Relaxed structures from a DFT study of these cases:
- C in place of one Si atom in the top plane of the Ni/Si-terminated NiSi(010) surface; axes b < a < c
- C in place of one Si atom 1.6 Å below the Ni/Si-terminated NiSi(010) surface; axes b < a < c
- C in place of one Si atom 3.3 Å below the Ni/Si-terminated NiSi(010) surface; axes b < a < c
- C in place of one Si atom 5.0 Å below the Ni/Si-terminated NiSi(010) surface; axes b < a < c

They can include metastable forms, forms that only their symmetry keeps from distorting, and reference structures, such as a clean host or a free molecule. Many lattices were held, and may come from another functional. Learned potentials proposed many of the starting structures, and made any amorphous part.

A slab (1 C, 28 Ni and 27 Si atoms), relaxed in rev-vdW-DF2 with the first 16 atoms held:
56
Lattice="7.6088 0 0 -0.6272 7.5829 0 0 0 23.6" pbc="T T F"
Ni 6.301 1.15 5.5
Ni 0.941 2.583 5.5
Si 3.208 2.787 5.5
Si 6.317 3.427 5.5
Ni 2.183 4.942 5.5
Ni 4.431 6.374 5.5
Si 6.699 6.578 5.5
Si 2.199 7.218 5.5
Si 4.782 0.365 7.181
Si 0.283 1.005 7.181
Ni 2.55 1.209 7.181
Ni 4.799 2.641 7.181
Si 0.664 4.156 7.181
Si 3.774 4.796 7.181
Ni 6.041 5 7.181
Ni 0.681 6.433 7.181
Si 3.198 2.789 8.837
Si 6.322 3.417 8.837
Si 6.684 6.583 8.832
Si 2.204 7.207 8.834
Ni 6.29 1.142 8.882
Ni 0.933 2.573 8.873
Ni 2.173 4.932 8.867
Ni 4.421 6.365 8.875
Si 4.747 0.366 10.522
Si 0.297 0.98 10.514
Ni 2.557 1.206 10.525
Ni 4.802 2.649 10.521
Si 0.64 4.173 10.511
Si 3.778 4.771 10.517
Ni 6.045 5.002 10.518
Ni 0.684 6.44 10.512
Ni 6.296 1.155 12.141
Ni 0.945 2.601 12.151
Si 3.207 2.783 12.195
Si 6.337 3.455 12.223
Ni 2.173 4.924 12.18
Ni 4.418 6.353 12.162
Si 6.698 6.563 12.19
Si 2.128 7.177 12.231
Si 4.724 0.395 13.773
Si 0.306 1.057 13.79
Ni 4.824 2.638 13.846
Ni 2.544 1.188 13.858
Si 0.694 4.166 13.914
Si 3.801 4.742 13.851
Ni 6.094 5.005 13.978
Ni 0.488 6.474 14.075
C 6.366 6.715 14.994
Ni 6.353 0.927 15.304
Ni 4.537 6.369 15.264
Ni 0.945 2.52 15.414
Ni 2.226 4.908 15.399
Si 3.201 2.833 15.517
Si 6.396 3.229 15.51
Si 2.34 7.15 15.455

A slab (1 C, 28 Ni and 27 Si atoms), relaxed in rev-vdW-DF2 with the first 16 atoms held:
56
Lattice="7.6088 0 0 -0.6272 7.5829 0 0 0 23.6" pbc="T T F"
Ni 6.301 1.15 5.5
Ni 0.941 2.583 5.5
Si 3.208 2.787 5.5
Si 6.317 3.427 5.5
Ni 2.183 4.942 5.5
Ni 4.431 6.374 5.5
Si 6.699 6.578 5.5
Si 2.199 7.218 5.5
Si 4.782 0.365 7.181
Si 0.283 1.005 7.181
Ni 2.55 1.209 7.181
Ni 4.799 2.641 7.181
Si 0.664 4.156 7.181
Si 3.774 4.796 7.181
Ni 6.041 5 7.181
Ni 0.681 6.433 7.181
Si 3.185 2.797 8.827
Si 6.322 3.42 8.842
Si 6.688 6.575 8.844
Si 2.213 7.2 8.829
Ni 6.29 1.136 8.868
Ni 0.924 2.571 8.863
Ni 2.173 4.93 8.865
Ni 4.425 6.367 8.877
Si 0.269 0.984 10.534
Ni 2.544 1.196 10.487
Ni 4.785 2.632 10.482
Si 0.662 4.154 10.532
Si 3.787 4.83 10.542
Ni 6.056 5.001 10.548
Ni 0.686 6.445 10.52
Si 4.776 0.348 10.578
Si 3.172 2.771 12.126
Si 6.349 3.324 12.116
Ni 6.308 1.095 12.201
Ni 0.935 2.545 12.187
Ni 2.158 4.956 12.151
Si 6.708 6.613 12.215
Si 2.213 7.262 12.233
Ni 4.391 6.423 12.313
Ni 6.082 4.925 13.639
Si 3.836 4.697 13.681
Ni 4.757 2.627 13.76
Si 0.278 0.997 13.94
Ni 2.525 1.277 13.865
Si 0.677 4.199 13.867
Ni 0.685 6.468 13.879
Si 3.336 7.131 14.697
Ni 5.945 0.954 15.083
C 4.059 1.412 15.154
Ni 2.318 5.081 15.248
Si 6.37 6.532 15.278
Ni 0.967 2.66 15.394
Si 6.385 3.319 15.461
Si 3.258 2.967 15.82
Ni 4.751 4.864 15.766

A slab (1 C, 28 Ni and 27 Si atoms), relaxed in rev-vdW-DF2 with the first 16 atoms held:
56
Lattice="7.6088 0 0 -0.6272 7.5829 0 0 0 23.6" pbc="T T F"
Ni 6.301 1.15 5.5
Ni 0.941 2.583 5.5
Si 3.208 2.787 5.5
Si 6.317 3.427 5.5
Ni 2.183 4.942 5.5
Ni 4.431 6.374 5.5
Si 6.699 6.578 5.5
Si 2.199 7.218 5.5
Si 4.782 0.365 7.181
Si 0.283 1.005 7.181
Ni 2.55 1.209 7.181
Ni 4.799 2.641 7.181
Si 0.664 4.156 7.181
Si 3.774 4.796 7.181
Ni 6.041 5 7.181
Ni 0.681 6.433 7.181
Si 3.186 2.776 8.833
Si 6.325 3.412 8.831
Ni 2.163 4.936 8.846
Si 6.698 6.584 8.846
Si 2.198 7.217 8.85
Ni 6.295 1.138 8.87
Ni 0.927 2.57 8.881
Ni 4.423 6.37 8.879
Si 4.761 0.377 10.536
Si 0.282 0.999 10.543
Ni 4.789 2.64 10.501
Si 0.644 4.187 10.517
Si 3.757 4.737 10.48
Ni 6.055 4.985 10.492
Ni 0.694 6.464 10.544
Ni 2.557 1.214 10.555
Ni 4.423 6.267 12.011
Ni 6.282 1.16 12.158
Ni 0.929 2.615 12.158
Si 3.22 2.832 12.219
Si 6.274 3.419 12.2
Ni 2.165 4.935 12.182
Si 6.661 6.642 12.185
Si 2.298 7.206 12.249
Ni 2.517 1.236 13.791
Si 0.621 4.228 13.816
Ni 6.007 5.096 13.778
Si 0.224 1.074 13.885
Ni 4.75 2.727 13.92
Si 3.764 4.946 13.926
Ni 0.638 6.511 13.89
Ni 4.418 7.35 14.121
C 4.169 1.173 15.218
Ni 0.831 2.645 15.382
Ni 2.13 4.873 15.424
Si 6.351 6.778 15.374
Si 2.48 7.106 15.361
Ni 6.155 1.402 15.452
Si 3.083 2.73 15.611
Si 6.441 3.681 15.561

A slab (1 C, 28 Ni and 27 Si atoms), relaxed in rev-vdW-DF2 with the first 16 atoms held:
56
Lattice="7.6088 0 0 -0.6272 7.5829 0 0 0 23.6" pbc="T T F"
Ni 6.301 1.15 5.5
Ni 0.941 2.583 5.5
Si 3.208 2.787 5.5
Si 6.317 3.427 5.5
Ni 2.183 4.942 5.5
Ni 4.431 6.374 5.5
Si 6.699 6.578 5.5
Si 2.199 7.218 5.5
Si 4.782 0.365 7.181
Si 0.283 1.005 7.181
Ni 2.55 1.209 7.181
Ni 4.799 2.641 7.181
Si 0.664 4.156 7.181
Si 3.774 4.796 7.181
Ni 6.041 5 7.181
Ni 0.681 6.433 7.181
Si 3.201 2.795 8.841
Si 6.311 3.401 8.828
Si 6.689 6.586 8.832
Si 2.219 7.203 8.832
Ni 6.287 1.129 8.868
Ni 0.927 2.567 8.874
Ni 2.184 4.937 8.89
Ni 4.426 6.363 8.861
Si 0.249 0.972 10.546
Ni 2.553 1.199 10.49
Ni 4.801 2.638 10.526
Si 0.621 4.18 10.48
Si 3.81 4.811 10.546
Ni 6.044 5.012 10.494
Ni 0.681 6.446 10.532
Si 4.804 0.353 10.557
Ni 0.906 2.574 12.066
Ni 2.196 4.915 12.118
Si 3.159 2.728 12.183
Si 6.326 3.417 12.172
Si 6.676 6.537 12.199
Si 2.244 7.237 12.176
Ni 6.287 1.097 12.325
Ni 4.416 6.429 12.305
Ni 0.761 6.359 13.688
C 4.939 0.596 13.762
Si 0.624 0.955 13.77
Ni 4.796 2.58 13.772
Si 0.705 4.092 13.82
Si 3.774 4.719 13.838
Ni 6.045 4.954 13.891
Ni 2.972 0.945 14.159
Ni 4.148 6.702 14.888
Ni 6.326 1.085 14.986
Ni 1.02 2.458 15.366
Si 6.477 3.306 15.434
Ni 2.181 4.833 15.387
Si 6.674 6.644 15.374
Si 3.264 2.85 15.541
Si 1.807 7.015 15.76

A slab (1 C, 28 Ni and 27 Si atoms), relaxed in rev-vdW-DF2 with the first 16 atoms held:
56
Lattice="7.6088 0 0 -0.6272 7.5829 0 0 0 23.6" pbc="T T F"
Ni 6.301 1.15 5.5
Ni 0.941 2.583 5.5
Si 3.208 2.787 5.5
Si 6.317 3.427 5.5
Ni 2.183 4.942 5.5
Ni 4.431 6.374 5.5
Si 6.699 6.578 5.5
Si 2.199 7.218 5.5
Si 4.782 0.365 7.181
Si 0.283 1.005 7.181
Ni 2.55 1.209 7.181
Ni 4.799 2.641 7.181
Si 0.664 4.156 7.181
Si 3.774 4.796 7.181
Ni 6.041 5 7.181
Ni 0.681 6.433 7.181
Ni 2.175 4.938 8.846
Si 6.684 6.582 8.824
Si 2.202 7.232 8.85
Ni 6.288 1.141 8.888
Ni 0.938 2.565 8.853
Si 3.22 2.767 8.871
Si 6.274 3.391 8.858
Ni 4.423 6.371 8.864
Si 4.759 0.366 10.513
Si 0.327 0.982 10.497
Si 0.649 4.162 10.472
Si 3.774 4.761 10.476
Ni 6.048 4.982 10.489
Ni 0.694 6.43 10.471
Ni 2.583 1.24 10.619
Ni 4.654 2.652 10.757
Ni 6.317 1.141 12.095
Ni 1.095 2.619 12.125
C 3.067 2.673 12.126
Ni 2.227 4.843 12.14
Ni 4.442 6.304 12.099
Si 6.708 6.592 12.146
Si 2.22 7.088 12.143
Si 6.427 3.42 12.152
Ni 4.61 2.643 13.418
Ni 2.573 1.232 13.621
Si 4.775 0.364 13.722
Si 0.306 1.023 13.77
Si 0.662 4.18 13.839
Si 3.809 4.791 13.815
Ni 6.058 5.003 13.787
Ni 0.682 6.457 13.837
Ni 6.229 1.153 15.252
Ni 0.91 2.554 15.319
Si 3.221 2.816 15.346
Ni 2.199 4.928 15.324
Ni 4.42 6.383 15.313
Si 6.26 3.372 15.357
Si 6.651 6.697 15.431
Si 2.299 7.253 15.373

A slab (1 C, 28 Ni and 27 Si atoms), relaxed in rev-vdW-DF2 with the first 16 atoms held:
56
Lattice="7.6088 0 0 -0.6272 7.5829 0 0 0 23.6" pbc="T T F"
Ni 6.301 1.15 5.5
Ni 0.941 2.583 5.5
Si 3.208 2.787 5.5
Si 6.317 3.427 5.5
Ni 2.183 4.942 5.5
Ni 4.431 6.374 5.5
Si 6.699 6.578 5.5
Si 2.199 7.218 5.5
Si 4.782 0.365 7.181
Si 0.283 1.005 7.181
Ni 2.55 1.209 7.181
Ni 4.799 2.641 7.181
Si 0.664 4.156 7.181
Si 3.774 4.796 7.181
Ni 6.041 5 7.181
Ni 0.681 6.433 7.181
Ni 6.311 1.141 8.844
Si 3.191 2.79 8.818
Si 6.344 3.41 8.795
Ni 4.429 6.346 8.836
Si 6.681 6.581 8.797
Si 2.21 7.17 8.811
Ni 2.134 4.896 8.952
Ni 0.912 2.713 9.083
C 0.738 4.276 10.439
Si 4.749 0.363 10.461
Si 0.316 0.884 10.455
Ni 2.565 1.19 10.451
Ni 4.854 2.638 10.451
Si 3.879 4.744 10.454
Ni 6.131 4.955 10.462
Ni 0.653 6.262 10.457
Ni 0.908 2.728 11.787
Ni 2.142 4.898 11.945
Ni 6.311 1.143 12.072
Si 3.197 2.782 12.088
Si 6.323 3.411 12.131
Ni 4.432 6.348 12.088
Si 6.689 6.576 12.135
Si 2.204 7.172 12.099
Si 0.323 1.07 13.697
Ni 2.567 1.199 13.733
Si 0.69 4.139 13.697
Si 3.746 4.787 13.727
Si 4.778 0.371 13.752
Ni 4.777 2.647 13.77
Ni 6.039 4.985 13.763
Ni 0.683 6.435 13.759
Ni 6.299 1.139 15.25
Ni 0.922 2.567 15.292
Ni 2.151 4.908 15.285
Ni 4.403 6.343 15.272
Si 6.655 6.671 15.343
Si 3.161 2.851 15.402
Si 6.412 3.406 15.385
Si 2.267 7.184 15.396
